Relaxed point defects in TaNbC2 (R-3m)

Each is one defect in a periodic cell, named by the atoms that it adds and removes. Nearby atoms may have rearranged, and its site needn't be the most stable one. Unless it was free, the lattice is the bulk crystal's, which may come from another functional.

Te in place of one Nb atom (C30Nb14Ta15Te), relaxed in r2SCAN:
60
Lattice="-4.743 -8.215 0 4.743 -6.3895 -5.167 7.9049 0.9128 5.167" pbc="T T T"
Ta 1.572 -11.832 -5.107
Ta 4.727 -6.409 -5.101
C 1.578 -13.691 -3.891
C 3.173 -10.951 -3.891
C 4.741 -8.221 -3.893
Nb 3.168 -12.787 -2.596
Nb -1.55 -10.115 -2.593
Nb 1.576 -10.048 -2.572
Nb 4.748 -10.033 -2.595
Nb 0.077 -7.292 -2.58
Nb 3.156 -7.295 -2.571
Nb 6.351 -7.318 -2.581
Nb 1.585 -4.563 -2.584
Nb 4.716 -4.548 -2.586
C 1.583 -11.86 -1.274
C 4.739 -11.863 -1.259
C -3.167 -9.115 -1.273
C -0.006 -9.124 -1.281
C 3.151 -9.13 -1.276
C 6.324 -9.132 -1.262
C -1.594 -6.393 -1.272
C 1.576 -6.398 -1.263
C 4.746 -6.39 -1.276
C 7.915 -6.391 -1.263
C 3.167 -3.644 -1.259
C 0.01 -3.655 -1.242
Ta 4.751 -8.249 -0.06
Ta 3.121 -5.458 -0.061
Ta 6.34 -5.457 -0.066
Ta 3.173 -10.952 -0.002
Ta 6.313 -10.943 0.016
Ta 1.566 -8.232 0.01
Ta 7.916 -8.225 -0.016
Ta 11.056 -8.216 0.002
Ta 0.015 -5.46 -0.01
Ta 9.486 -5.477 0
Ta 1.577 -2.766 0
Ta 4.747 -2.711 0
Ta -1.54 -8.234 0.061
C 6.314 -1.822 1.242
C 4.738 -10.036 1.266
C 7.905 -10.036 1.262
C 0.005 -7.294 1.263
C 3.175 -7.298 1.272
C 6.315 -7.293 1.275
C 9.49 -7.305 1.259
C 1.587 -4.568 1.281
C 4.748 -4.576 1.273
C 7.901 -4.57 1.262
C 11.057 -4.562 1.263
C 3.157 -1.832 1.259
Nb 3.119 -9.2 2.587
Nb 1.504 -6.4 2.58
Te 4.743 -6.389 2.584
Nb 3.131 -3.576 2.593
Nb 6.366 -3.579 2.58
Nb 4.739 -0.914 2.584
C 3.171 -5.486 3.892
C 4.748 -2.743 3.901
C 6.328 0.006 3.905
